Relaxed point defects in Na2PSe3 (P21/c)

Each is one defect in a periodic cell, named by the atoms that it adds and removes. Nearby atoms may have rearranged, and its site needn't be the most stable one. Unless it was free, the lattice is the bulk crystal's, which may come from another functional.

Se in place of one Na atom (Na23P12Se37, charge +2, atomic moments summing to 0.7 μB), loosely relaxed in r2SCAN+rVV10:
72
Lattice="9.7173 0 -6.7111 0 -12.8404 0 -11.6669 0 -6.9636" pbc="T T T"
Na -2.071 -4.232 -13.301
P -2.517 -0.826 -13.238
Se -0.797 -10.452 -12.699
Se -3.852 -8.218 -12.278
Se -1.075 -1.706 -11.861
Se -0.798 -6.45 -11.807
Se -4.516 -4.397 -11.648
P -2.535 -7.229 -10.73
Na -2.997 -10.766 -10.551
Na -6.319 -8.596 -10.509
Na 0.729 -8.441 -10.199
Na -3.568 -2.034 -10.067
P -3.792 -5.505 -9.913
Na 0.086 -4.318 -9.942
Na 3.654 -2.101 -9.942
P 3.312 -5.533 -9.714
Se -1.972 -8.481 -9.052
Se 5.131 -8.485 -8.876
Se -5.438 -6.413 -8.795
Se -5.418 -10.921 -8.677
Se -2.435 -4.446 -8.58
Se -9.369 -12.717 -8.535
Se -2.326 -12.741 -8.52
Se 1.702 -10.934 -8.469
Se 1.651 -6.317 -8.515
Se 4.799 -12.764 -8.412
Se 4.743 -4.512 -8.409
Se -5.897 -2.036 -8.204
Se 1.339 -2.096 -8.034
P -3.999 -11.95 -7.35
P 3.153 -11.979 -7.206
Na -4.318 -8.504 -7.115
Na -7.705 -10.822 -6.979
Na 6.418 -10.844 -7.028
Na 2.805 -8.524 -6.998
Na -0.69 -10.982 -6.897
Na -1.291 -1.927 -6.762
Na -4.83 -4.379 -6.663
Na -8.418 -1.997 -6.744
Na 5.854 -1.959 -6.67
Na 2.429 -4.383 -6.455
P -5.146 -0.901 -6.487
P 2.045 -0.939 -6.319
Se -3.298 -10.806 -5.623
Se 3.909 -10.824 -5.493
Se -6.789 -0.106 -5.275
Se 7.456 -12.826 -5.194
Se -6.706 -8.334 -5.211
Se -3.707 -1.943 -5.211
Se 0.375 -8.349 -5.067
Se 0.365 -0.168 -5.144
Se -3.61 -6.518 -5.049
Se 3.492 -1.951 -5.02
Se 3.537 -6.676 -4.779
Se -7.133 -4.397 -4.731
Se -0.023 -4.373 -4.547
P -5.286 -7.321 -3.888
Na -5.633 -10.763 -3.73
Na 1.572 -10.804 -3.712
P 1.745 -7.332 -3.742
Na -2.035 -8.394 -3.522
Na -2.71 -4.332 -3.4
Na 4.581 -4.421 -3.218
Na 1.166 -2.094 -3.097
P 0.744 -5.501 -2.867
Se -0.926 -11.074 -1.997
Se 2.331 -8.443 -1.878
Se -0.959 -6.329 -1.681
Se 2.199 -4.549 -1.566
Se -1.208 -2.037 -1.266
P 0.515 -11.953 -0.609
Se 0.141 -8.44 -0.365

Se in place of one Na atom (Na23P12Se37, charge -2, atomic moments summing to 0.6 μB), loosely relaxed in r2SCAN+rVV10:
72
Lattice="9.7173 0 -6.7111 0 -12.8404 0 -11.6669 0 -6.9636" pbc="T T T"
Na -2.218 -4.442 -13.459
Se -1.125 -2.06 -12.105
Se -4.105 -0.058 -12.137
Se -1.129 -6.599 -11.899
Se -4.257 -8.415 -11.803
Se -4.564 -4.376 -11.562
Se 0.143 -11.041 -11.315
P -2.754 -7.331 -10.656
Na -2.731 -10.751 -10.615
Na 0.609 -8.381 -10.372
Na -6.629 -8.296 -10.257
Na -0.036 -4.487 -10.289
Na -3.405 -2.046 -10.119
Na 3.659 -1.997 -9.969
P -3.844 -5.496 -9.823
P 3.343 -5.464 -9.793
Se 5.147 -8.452 -8.922
Se -1.988 -8.349 -8.871
Se 1.651 -6.268 -8.653
Se -5.354 -10.906 -8.64
Se -5.509 -6.224 -8.582
Se -2.371 -4.437 -8.583
Se -2.283 -12.741 -8.473
Se 1.734 -10.878 -8.536
Se 4.732 -4.405 -8.477
Se 4.831 -12.678 -8.394
Se -5.753 -2.081 -8.186
Se 1.294 -1.986 -8.128
P -3.966 -11.948 -7.318
P 3.166 -11.893 -7.213
Na -7.844 -10.829 -7.077
Na -4.322 -8.478 -7.11
Na 2.826 -8.456 -7.082
Na -0.71 -10.768 -7.04
Na 6.586 -10.769 -6.885
Na -8.445 -1.868 -6.937
Na -1.283 -1.977 -6.724
Na -4.657 -4.316 -6.568
Na 2.334 -4.294 -6.574
Na 5.731 -1.819 -6.501
P 9.101 -0.998 -6.477
P -5.08 -0.906 -6.465
Se -10.562 -9.886 -6.428
P 1.988 -0.838 -6.392
Se -3.278 -10.796 -5.582
Se 3.902 -10.746 -5.503
Se -6.794 -0.068 -5.377
Se 0.418 -8.252 -5.283
Se -6.662 -8.238 -5.251
Se 0.304 -0.011 -5.264
Se -3.66 -1.897 -5.116
Se -3.49 -6.515 -5.026
Se 3.559 -6.464 -5.039
Se 3.316 -1.91 -5.027
Se -0.067 -4.351 -4.79
Se -7.083 -4.313 -4.808
P -5.226 -7.263 -3.93
P 1.835 -7.255 -3.929
Na -5.73 -10.706 -3.79
Na 1.473 -10.69 -3.73
Na -1.834 -8.543 -3.412
Na -2.531 -4.451 -3.229
Na 4.532 -4.424 -3.233
P 0.674 -5.491 -3.056
Na 0.79 -1.986 -3.118
Se 2.382 -8.414 -2.174
Se -1.053 -11.218 -2.137
Se -0.888 -6.369 -1.837
Se 2.071 -4.368 -1.786
Se 2.22 -12.677 -1.714
Se -1.629 -2.356 -1.263
P 0.44 -11.882 -0.65

Se in place of one P atom (Na24P11Se37, charge -1), relaxed in r2SCAN+rVV10:
72
Lattice="9.7173 0 -6.7111 0 -12.8404 0 -11.6669 0 -6.9636" pbc="T T T"
Na -2.173 -4.349 -13.427
P -2.535 -0.904 -13.246
Se -0.699 -10.784 -12.409
Se -4.11 -8.241 -12.11
Se -4.218 -0.106 -12.096
Se -0.967 -6.51 -11.885
Se -1.117 -1.932 -11.928
Se -4.52 -4.332 -11.561
P -2.679 -7.288 -10.758
Na -3.146 -10.712 -10.577
Na -6.482 -8.446 -10.421
Na 0.621 -8.408 -10.321
Na 0.001 -4.437 -10.111
Na -3.504 -2.033 -9.981
P -3.807 -5.51 -9.855
Na 3.663 -2.093 -9.921
P 3.3 -5.534 -9.736
Se -5.694 -10.835 -9.029
Se -2.013 -8.471 -9.04
Se 5.153 -8.41 -8.794
Se -5.469 -6.338 -8.699
Se -2.16 -12.691 -8.62
Se 1.777 -10.932 -8.557
Se 1.62 -6.32 -8.57
Se -2.393 -4.479 -8.54
Se 4.86 -12.77 -8.378
Se 4.72 -4.495 -8.428
Se -5.884 -2.169 -8.133
Se 1.317 -2.063 -8.072
Se -3.954 -11.727 -7.364
P 3.178 -11.96 -7.231
Na -7.761 -10.915 -7.094
Na -4.324 -8.586 -7.104
Na -0.62 -10.854 -6.952
Na 2.789 -8.521 -7.009
Na 6.467 -10.846 -6.876
Na -8.447 -1.965 -6.789
Na -1.318 -1.862 -6.759
Na -4.779 -4.408 -6.615
Na 5.848 -2.008 -6.641
Na 2.368 -4.338 -6.517
P -5.133 -0.996 -6.433
P 2.04 -0.905 -6.358
Se 3.894 -10.839 -5.49
Se -2.887 -10.635 -5.26
Se -6.774 -0.13 -5.254
Se -6.67 -8.412 -5.155
Se 0.37 -0.09 -5.204
Se 0.441 -8.334 -5.115
Se -3.689 -2.033 -5.135
Se -3.624 -6.53 -5.032
Se 3.556 -6.513 -4.987
Se 3.462 -1.94 -5.046
Se -7.128 -4.392 -4.752
Se 0 -4.35 -4.696
Na -5.396 -10.785 -3.759
P -5.275 -7.337 -3.849
P 1.866 -7.292 -3.829
Na 1.528 -10.741 -3.641
Na -1.989 -8.466 -3.564
Na -2.607 -4.438 -3.333
Na 4.558 -4.449 -3.231
Na 1.062 -2.074 -3.153
P 0.718 -5.507 -2.978
Se 2.556 -8.423 -2.095
Se -0.876 -10.965 -1.785
Se -0.96 -6.311 -1.822
Se 2.141 -4.466 -1.672
Se 2.223 -12.758 -1.597
Se -1.287 -2.069 -1.295
P 0.544 -11.953 -0.444
Na 0.201 -8.505 -0.291

Se in place of one P atom (Na24P11Se37, charge -3), loosely relaxed in r2SCAN+rVV10:
72
Lattice="9.7173 0 -6.7111 0 -12.8404 0 -11.6669 0 -6.9636" pbc="T T T"
Na -2.202 -4.279 -13.44
P -2.587 -0.856 -13.194
Se -0.673 -10.783 -12.384
Se -4.056 -8.187 -12.191
Se -0.921 -6.4 -11.98
Se -1.279 -1.927 -11.813
Se -4.575 -4.302 -11.596
P -2.628 -7.201 -10.856
Na -3.217 -10.623 -10.567
Na 0.663 -8.403 -10.534
Na -6.43 -8.51 -10.45
Na -7.064 -4.457 -10.085
Na 0.029 -4.456 -10.02
Na 3.676 -2.17 -10.009
P -3.79 -5.465 -9.919
P 3.282 -5.63 -9.702
Na -4.029 -1.718 -9.657
Se -5.76 -10.961 -9.154
Se -1.917 -8.374 -9.168
Se -5.376 -6.439 -8.767
Se -2.197 -12.468 -8.679
Se 5.166 -8.449 -8.722
Se 1.823 -10.941 -8.602
Se 1.595 -6.457 -8.559
Se -2.456 -4.356 -8.6
Se 4.666 -4.564 -8.377
Se 4.85 -0.024 -8.408
Se 1.249 -2.076 -8.076
Se -6.332 -2.637 -7.947
Se -3.815 -11.213 -7.422
P 3.185 -12.002 -7.277
Na -7.636 -11.088 -7.072
Na -4.049 -8.458 -7.065
Na 6.444 -10.864 -7.039
Na -0.614 -10.786 -7.029
Na 2.794 -8.569 -6.952
Na -1.525 -1.523 -6.717
P -5.108 -1.153 -6.659
Na -4.79 -4.554 -6.611
Na 5.84 -2.018 -6.582
Na 2.284 -4.395 -6.522
Na -8.57 -1.855 -6.524
P 2.025 -0.927 -6.375
Se 3.941 -10.904 -5.526
Se -6.682 -0.227 -5.282
Se -6.508 -8.53 -5.165
Se -3.76 -2.302 -5.164
Se 0.387 -0.022 -5.238
Se 3.429 -2.013 -5.081
Se 7.381 -0.01 -5.142
Se -2.544 -10.693 -5.027
Se 0.463 -8.355 -5.04
Se -3.571 -6.517 -4.925
Se 3.582 -6.472 -4.948
Se -7.129 -4.539 -4.746
Se -0.06 -4.378 -4.711
Na -5.122 -10.99 -3.95
P -5.223 -7.398 -3.799
P 1.88 -7.258 -3.799
Na 1.604 -10.749 -3.615
Na -1.96 -8.43 -3.503
Na -2.654 -4.325 -3.322
Na 1.008 -2.04 -3.195
P 0.71 -5.474 -2.977
Se 2.619 -8.357 -2.062
Se -0.833 -10.947 -1.817
Se -0.969 -6.281 -1.81
Se 2.115 -4.375 -1.71
Se 2.21 -12.808 -1.541
Se -1.305 -2.02 -1.271
P 0.542 -11.935 -0.421
Na 0.248 -8.506 -0.323

Se in place of one P atom (Na24P11Se37, charge -7), loosely relaxed in r2SCAN+rVV10:
72
Lattice="9.7173 0 -6.7111 0 -12.8404 0 -11.6669 0 -6.9636" pbc="T T T"
Na -2.555 -4.408 -13.139
Se -0.665 -10.94 -12.338
Se -1.252 -2.073 -11.966
Se -0.927 -6.675 -11.877
Se -3.962 -8.556 -11.814
Na 0.87 -8.571 -10.666
P -2.494 -7.492 -10.441
P -3.772 -5.421 -10.172
Na 0.025 -4.56 -10.221
Na -3.249 -10.958 -10.113
Na -6.372 -8.431 -10.113
Na 3.74 -2.122 -9.98
Na -3.882 -1.929 -9.937
Se -6.219 -11.265 -9.82
Na -7.067 -4.333 -9.777
P 3.363 -5.53 -9.68
Se -1.331 -8.97 -9.012
Se -2.368 -4.312 -8.766
Se 5.195 -8.346 -8.66
Se -5.269 -6.239 -8.695
Se 1.661 -6.419 -8.607
Se 1.637 -10.888 -8.486
Se 4.831 -12.798 -8.416
Se -2.531 -0.158 -8.439
Se 4.704 -4.476 -8.298
Se 1.324 -2.186 -8.1
Se -5.526 -10.064 -7.855
Se -6.033 -2.243 -7.907
P 3.121 -11.975 -7.305
Na -3.512 -8.201 -7.18
Na -7.812 -11.287 -7.058
Na -1.032 -11.217 -7.122
Na 6.569 -10.846 -7.062
Na 2.786 -8.539 -6.923
Na -1.428 -1.981 -6.844
Na -4.549 -4.291 -6.668
Na 5.901 -1.901 -6.574
Na -8.484 -1.754 -6.613
Na 2.36 -4.429 -6.467
P -4.942 -0.78 -6.481
P 2.019 -0.954 -6.427
P 9.138 -0.876 -6.335
Se 3.915 -10.899 -5.54
Se 0.347 -0.131 -5.289
Se 7.481 -12.823 -5.189
Se -6.299 -8.368 -5.212
Se 0.476 -8.267 -5.076
Se 3.453 -2.008 -5.133
Se -6.798 -0.166 -5.081
Se -3.642 -2.094 -5.03
Se 3.598 -6.444 -4.75
Se -3.454 -6.329 -4.819
Se -2.53 -10.625 -4.747
Se -7.011 -4.429 -4.736
Se 6.599 -3.94 -4.679
Se -0.019 -4.373 -4.631
Na -5.239 -10.891 -3.953
P -5.134 -7.271 -3.752
Na 1.521 -10.766 -3.662
P 1.852 -7.273 -3.711
Na -1.913 -8.283 -3.425
Na -2.6 -4.119 -3.189
Na 1.011 -2.041 -3.193
P 0.707 -5.479 -2.871
Se -1.283 -10.945 -2.601
Se 2.47 -8.434 -1.98
Se 2.125 -12.794 -1.651
Se -0.98 -6.261 -1.705
Se 2.048 -4.365 -1.566
Se -1.321 -2.042 -1.367
P 0.432 -11.897 -0.494
Na 0.105 -8.679 -0.171

Se in place of one P atom (Na24P11Se37, charge -2, atomic moments summing to 0.6 μB), relaxed in r2SCAN+rVV10:
72
Lattice="9.7173 0 -6.7111 0 -12.8404 0 -11.6669 0 -6.9636" pbc="T T T"
Na -2.195 -4.284 -13.439
Se -0.715 -10.766 -12.403
Se -4.066 -8.201 -12.161
Se -0.939 -6.432 -11.939
Se -1.28 -1.903 -11.838
Se -4.571 -4.329 -11.605
P -2.643 -7.231 -10.813
Na -3.192 -10.651 -10.573
Na -6.448 -8.462 -10.46
Na 0.651 -8.401 -10.472
Na -7.086 -4.449 -10.094
Na 0.026 -4.482 -10.033
Na 3.675 -2.165 -9.961
P -3.804 -5.478 -9.903
Na -3.817 -1.91 -9.853
P 3.287 -5.619 -9.705
Se -1.949 -8.411 -9.107
Se -5.731 -10.804 -9.042
Se 5.196 -8.45 -8.757
Se -2.171 -12.618 -8.708
Se -5.406 -6.396 -8.734
Se 1.887 -10.92 -8.59
Se 1.605 -6.438 -8.557
Se -2.442 -4.379 -8.597
Se 4.669 -4.55 -8.384
Se 4.884 -0.031 -8.38
Se 1.261 -2.058 -8.082
Se -6.201 -2.445 -8.034
Se -3.837 -11.46 -7.419
P 3.221 -12.004 -7.251
Na -0.562 -10.846 -7.09
Na -4.168 -8.532 -7.091
Na -7.709 -11.031 -7.045
Na 6.459 -10.836 -7.016
Na 2.836 -8.559 -6.956
Na -1.428 -1.689 -6.738
Na -4.788 -4.484 -6.607
Na -8.557 -1.92 -6.575
Na 2.295 -4.372 -6.525
Na 5.829 -2.028 -6.55
P -5.15 -1.086 -6.535
P 2.026 -0.914 -6.378
P 9.061 -0.854 -6.257
Se 3.959 -10.903 -5.497
Se -2.667 -10.572 -5.239
Se -6.554 -8.507 -5.154
Se -6.738 -0.187 -5.219
Se 0.391 -0.017 -5.235
Se 7.373 -0.004 -5.156
Se 0.481 -8.364 -5.061
Se -3.731 -2.201 -5.149
Se 3.399 -1.99 -5.052
Se -3.585 -6.522 -4.97
Se 3.561 -6.471 -4.966
Se -7.132 -4.504 -4.738
Se -0.052 -4.362 -4.704
Na -5.218 -10.909 -3.843
P -5.227 -7.384 -3.82
P 1.884 -7.269 -3.801
Na 1.621 -10.748 -3.612
Na -1.944 -8.437 -3.527
Na -2.652 -4.354 -3.313
Na 1.001 -2.043 -3.178
P 0.701 -5.486 -2.979
Se 2.613 -8.383 -2.069
Se -0.837 -10.946 -1.827
Se -0.964 -6.286 -1.801
Se 2.11 -4.395 -1.701
Se 2.203 -12.81 -1.546
Se -1.343 -2.02 -1.281
P 0.531 -11.943 -0.432
Na 0.243 -8.488 -0.32

Se in place of one P atom (Na24P11Se37, charge -6, atomic moments summing to 0.6 μB), loosely relaxed in r2SCAN+rVV10:
72
Lattice="9.7173 0 -6.7111 0 -12.8404 0 -11.6669 0 -6.9636" pbc="T T T"
P -2.513 -0.866 -13.246
Na -2.45 -4.428 -13.135
Se -0.645 -10.96 -12.302
Se -4.169 -12.802 -12.102
Se -3.945 -8.489 -11.858
Se -0.867 -6.689 -11.881
Se -1.232 -2.04 -11.879
Na 0.92 -8.603 -10.668
P -2.468 -7.467 -10.461
Na -6.393 -8.385 -10.234
P -3.751 -5.378 -10.191
Na 0.066 -4.578 -10.229
Na -3.391 -10.853 -10.095
Na 3.728 -2.089 -10.025
Na -3.835 -1.949 -9.977
Se -6.306 -11.248 -9.857
Na -7.085 -4.385 -9.858
P 3.368 -5.538 -9.704
Se -1.317 -9.1 -9.063
Se -2.334 -4.249 -8.774
Se 5.162 -8.361 -8.667
Se 1.664 -6.444 -8.66
Se -5.239 -6.227 -8.734
Se 1.627 -10.915 -8.515
Se 4.826 -12.808 -8.414
Se 4.663 -4.444 -8.312
Se 1.261 -2.127 -8.187
Se -3.007 -0.113 -8.087
Se -5.553 -9.987 -7.957
Se -6.006 -2.286 -7.915
P 3.106 -11.994 -7.318
Na -3.465 -8.177 -7.231
Na -7.839 -11.165 -7.069
Na -1.034 -11.174 -7.078
Na 6.545 -10.825 -7.014
Na 2.737 -8.566 -6.929
Na -1.404 -2.021 -6.913
Na -4.53 -4.383 -6.664
P -4.822 -0.88 -6.557
Na 2.256 -4.426 -6.53
Na 5.88 -1.859 -6.515
Na -8.449 -1.693 -6.528
P 1.984 -0.957 -6.464
Se 3.89 -10.94 -5.523
Se -6.245 -8.397 -5.274
Se 0.299 -0.151 -5.336
Se 3.374 -2.045 -5.168
Se -6.63 -0.036 -5.166
Se 0.447 -8.278 -5.052
Se -3.599 -2.145 -5.071
Se -3.407 -6.363 -4.796
Se 3.547 -6.427 -4.821
Se -6.991 -4.44 -4.771
Se -2.483 -10.746 -4.652
Se 6.667 -3.964 -4.698
Se -0.072 -4.367 -4.61
Na -5.184 -10.799 -3.844
P -5.122 -7.285 -3.779
Na 1.523 -10.793 -3.657
P 1.834 -7.256 -3.727
Na -1.913 -8.361 -3.355
Na 0.966 -2.009 -3.195
Na -2.594 -4.182 -3.102
P 0.696 -5.47 -2.868
Se -1.189 -11.017 -2.442
Se 2.503 -8.381 -1.997
Se -0.96 -6.269 -1.672
Se 2.145 -12.822 -1.614
Se 2.043 -4.327 -1.589
Se -1.321 -2.051 -1.282
P 0.464 -11.906 -0.468
Na 0.162 -8.68 -0.157

One interstitial Na atom (Na49P24Se72, charge +1), relaxed in r2SCAN+rVV10:
145
Lattice="-4.5388 12.8404 -6.8795 -4.5388 -12.8404 -6.8795 -12.3066 0 13.5063" pbc="T T T"
Se -8.199 -1.913 -12.018
Na -10.167 2.09 -10.63
Na -7.122 -4.45 -10.23
Na -10.558 -2.09 -10.112
Se -9.103 4.366 -9.087
Se -9.503 -4.5 -8.62
Se -9.417 0.115 -8.568
Se -5.795 -2.051 -8.175
P -11.096 0.907 -7.414
Na -7.78 1.973 -7.019
Na -8.397 -1.979 -6.845
Na -4.736 -4.332 -6.622
Na -4.742 8.501 -6.619
P -12.21 -0.9 -6.549
P -5.095 -0.9 -6.451
P -5.097 11.935 -6.446
Se -10.391 2.055 -5.693
Se -13.899 -0.077 -5.398
Se -6.777 -0.117 -5.291
Se -6.703 -8.34 -5.233
Se -10.73 -6.543 -5.162
Se -10.79 -1.915 -5.233
Se -6.71 4.502 -5.221
Se -10.712 6.304 -5.174
Se -3.585 -6.539 -5.09
Se -3.662 -1.919 -5.145
Se -3.595 6.307 -5.081
Se -7.096 -4.371 -4.779
Se -7.094 8.475 -4.771
P -12.396 5.532 -4.013
P -5.269 -7.318 -3.927
Na -12.718 2.128 -3.861
P -5.277 5.522 -3.916
Na -5.631 2.088 -3.744
Na -9.082 -8.386 -3.62
Na -16.495 -0.003 -3.62
Na -9.085 4.454 -3.605
Na -9.702 8.389 -3.455
Na -9.695 -4.463 -3.439
Na -2.583 -4.454 -3.361
Na -13.099 -2.132 -3.34
Na -6.026 -2.089 -3.228
P -13.523 -5.534 -3.126
P -6.391 -5.522 -3.057
P -6.397 7.32 -3.047
Se -11.691 -8.473 -2.271
Se -11.705 4.382 -2.283
Se -4.57 4.371 -2.195
Se -8.072 -6.305 -1.892
Se -15.148 1.991 -1.938
Se -8.083 6.543 -1.885
Se -7.99 -10.926 -1.846
Se -12.092 -4.507 -1.824
Se -19.143 0.083 -1.844
Se -12.03 0.128 -1.814
Se -8.007 1.92 -1.824
Se -12.089 8.336 -1.834
Se -4.959 -4.503 -1.749
Se -4.889 0.118 -1.677
Se -15.545 -2.023 -1.564
Se -8.397 -2.049 -1.376
Se -8.376 10.788 -1.384
Se -1.267 -2.055 -1.285
P -13.705 0.902 -0.65
P -6.574 0.9 -0.519
Na -14.024 -8.491 -0.401
Na -6.904 -8.498 -0.365
Na -14.049 4.395 -0.44
Na -10.361 -10.801 -0.253
Na -17.549 2.068 -0.305
Na -6.932 4.331 -0.346
Na -10.384 1.969 -0.222
Na -18.154 -2.055 -0.127
Na -11.001 -1.964 -0.057
Na -3.268 1.977 -0.117
Na -10.957 10.786 -0.071
Na -3.878 -1.975 0.042
Na -14.499 -4.339 0.059
Na -14.471 8.451 0.089
Na -7.329 -4.333 0.17
P -14.865 -0.867 0.203
Na -7.334 8.498 0.174
P -7.695 -0.898 0.347
Se -20.121 2.054 1.026
Se -13.035 2.063 1.063
Se -12.961 -10.822 1.209
Se -5.876 2.049 1.208
Se -16.549 -0.099 1.357
Se -13.444 -1.92 1.477
Se -9.383 -0.119 1.514
Se -16.426 4.504 1.481
Se -9.291 -8.328 1.559
Se -13.313 -6.507 1.611
Se -2.235 -0.118 1.593
Se -9.306 4.479 1.595
Se -13.301 6.287 1.633
Se -13.351 10.853 1.58
Se -6.261 -1.915 1.654
Se -16.828 -4.365 1.923
Se -9.686 -4.357 2.016
Se -9.701 8.458 2.03
P -14.99 -7.3 2.78
P -14.989 5.507 2.795
P -7.866 5.509 2.881
Na -15.379 2.07 2.966
Na -11.678 -8.322 3.141
Na -8.206 2.057 3.067
Na -18.805 4.455 3.1
Na -11.683 4.45 3.195
Na -12.288 -4.447 3.341
Na -12.294 8.322 3.375
Na -15.779 -2.052 3.469
Na -15.785 10.71 3.515
Na -8.609 -2.087 3.563
P -16.109 -5.504 3.65
P -8.984 -5.514 3.733
P -16.113 7.304 3.661
Se -14.269 -8.448 4.503
Se -14.289 4.345 4.509
Se -17.781 -6.294 4.816
Se -17.795 6.535 4.826
Se -10.674 -6.289 4.894
Se -14.671 -4.469 4.934
Se -17.712 1.915 4.878
Se -10.661 6.515 4.921
Se -14.593 0.117 5.022
Se -14.672 8.318 4.967
Se -10.542 1.925 5.056
Se -7.444 0.099 5.159
Se -10.945 -2.059 5.471
P -16.292 -11.939 6.193
P -16.281 0.897 6.188
P -9.119 0.87 6.326
Na -16.645 -8.496 6.364
Na -16.648 4.333 6.371
Na -12.979 1.962 6.602
Na -13.592 -1.96 6.768
P -10.271 -0.901 7.185
Se -15.58 2.049 7.911
Se -11.942 -0.125 8.354
Se -11.879 4.508 8.36
Se -12.268 -4.381 8.816
Na -10.876 2.135 9.876
Na -14.277 4.465 9.971
Se -13.183 1.918 11.769

One Na vacancy (Na47P24Se72, charge -1), relaxed in r2SCAN+rVV10:
143
Lattice="-4.5388 12.8404 -6.8795 -4.5388 -12.8404 -6.8795 -12.3066 0 13.5063" pbc="T T T"
Se -8.202 -1.962 -12.032
Na -10.169 2.074 -10.643
Na -7.104 -4.464 -10.238
Na -10.552 -2.092 -10.118
Se -9.105 4.372 -9.083
Se -9.495 -4.513 -8.624
Se -9.421 0.118 -8.558
Se -5.798 -2.052 -8.176
P -11.106 0.893 -7.395
Na -7.797 1.967 -7
Na -8.399 -1.972 -6.845
Na -4.732 -4.332 -6.634
Na -4.742 8.493 -6.639
P -12.227 -0.906 -6.531
P -5.09 -0.901 -6.454
P -5.087 11.936 -6.448
Se -10.423 2.044 -5.665
Se -13.91 -0.132 -5.367
Se -6.773 -0.124 -5.284
Se -6.718 -8.324 -5.22
Se -10.709 -6.55 -5.171
Se -10.784 -1.929 -5.238
Se -3.655 -1.923 -5.151
Se -6.713 4.49 -5.213
Se -10.717 6.296 -5.168
Se -3.601 -6.526 -5.088
Se -3.592 6.285 -5.077
Se -7.091 -4.361 -4.77
Se -7.092 8.456 -4.771
P -12.403 5.519 -4
P -5.275 -7.314 -3.92
P -5.273 5.509 -3.913
Na -12.818 2.081 -3.773
Na -5.621 2.079 -3.749
Na -9.088 -8.397 -3.602
Na -9.099 4.442 -3.605
Na -9.698 -4.449 -3.456
Na -9.696 8.388 -3.451
Na -2.558 -4.455 -3.349
Na -13.165 -2.092 -3.297
Na -6.02 -2.088 -3.229
P -13.509 -5.534 -3.136
P -6.39 -5.519 -3.049
P -6.392 7.307 -3.048
Se -11.692 -8.483 -2.284
Se -11.706 4.375 -2.273
Se -4.573 4.357 -2.191
Se -8.077 -6.296 -1.885
Se -15.179 1.889 -1.858
Se -8.078 6.531 -1.883
Se -8.006 -10.924 -1.815
Se -12.065 -4.522 -1.838
Se -19.12 0.145 -1.827
Se -12.005 0.095 -1.785
Se -7.994 1.913 -1.824
Se -12.073 8.346 -1.841
Se -4.955 -4.495 -1.748
Se -4.874 0.115 -1.687
Se -15.489 -2.1 -1.448
Se -8.377 -2.059 -1.373
Se -8.384 10.781 -1.378
Se -1.269 -2.061 -1.292
P -13.708 0.889 -0.631
P -6.557 0.893 -0.522
Na -14.055 -8.51 -0.424
Na -14.098 4.286 -0.414
Na -6.933 -8.51 -0.344
Na -6.927 4.328 -0.346
Na -10.383 -10.874 -0.199
Na -10.398 1.937 -0.237
Na -18.108 -1.895 -0.142
Na -3.225 1.942 -0.111
Na -11.008 -1.962 -0.05
Na -3.856 -1.973 0.035
Na -11 10.862 -0.045
Na -14.432 -4.353 0.103
Na -14.446 8.505 0.091
Na -7.329 -4.334 0.18
Na -7.332 8.502 0.179
P -14.82 -0.901 0.271
P -7.677 -0.904 0.348
Se -12.995 -10.794 1.113
Se -20.148 2.017 1.089
Se -12.963 2.029 1.101
Se -5.859 2.048 1.2
Se -16.501 -0.091 1.368
Se -9.359 -0.124 1.51
Se -16.379 4.5 1.48
Se -9.309 -8.335 1.584
Se -13.29 -6.565 1.645
Se -13.364 -1.938 1.566
Se -6.239 -1.924 1.649
Se -2.245 -0.146 1.605
Se -9.29 4.487 1.572
Se -13.29 6.32 1.634
Se -13.376 10.922 1.563
Se -16.818 -4.384 1.925
Se -9.674 -4.363 2.021
Se -9.675 8.463 2.024
P -14.984 -7.335 2.808
P -14.984 5.535 2.787
Na -15.367 2.089 2.885
P -7.856 5.511 2.872
Na -18.801 4.405 3.002
Na -8.223 2.081 3.053
Na -11.696 4.432 3.169
Na -11.681 -8.455 3.259
Na -12.295 -4.449 3.332
Na -15.763 -2.052 3.42
Na -12.29 8.404 3.379
P -16.104 -5.526 3.649
Na -8.617 -2.087 3.569
P -8.978 -5.519 3.744
P -16.092 7.326 3.664
Se -14.288 -8.489 4.515
Se -14.286 4.372 4.514
Se -17.777 -6.313 4.83
Se -17.789 6.515 4.796
Se -10.656 -6.295 4.911
Se -14.679 -4.484 4.95
Se -17.728 1.92 4.892
Se -10.651 6.523 4.903
Se -14.607 0.13 5.015
Se -10.59 1.911 4.965
Se -14.674 8.347 4.986
Se -7.467 0.115 5.109
Se -10.966 -2.059 5.414
P -16.242 -11.937 6.223
P -16.286 0.902 6.183
P -9.154 0.895 6.272
Na -16.612 -8.555 6.381
Na -16.641 4.33 6.354
Na -12.976 1.986 6.586
Na -13.582 -1.975 6.728
P -10.273 -0.903 7.139
Se -15.584 2.048 7.912
Se -11.959 -0.122 8.292
Se -11.883 4.494 8.37
Se -12.258 -4.34 8.833
Na -10.808 2.058 9.893
Na -14.253 4.425 9.999
Na -11.208 -2.042 10.408
Se -13.172 1.914 11.795
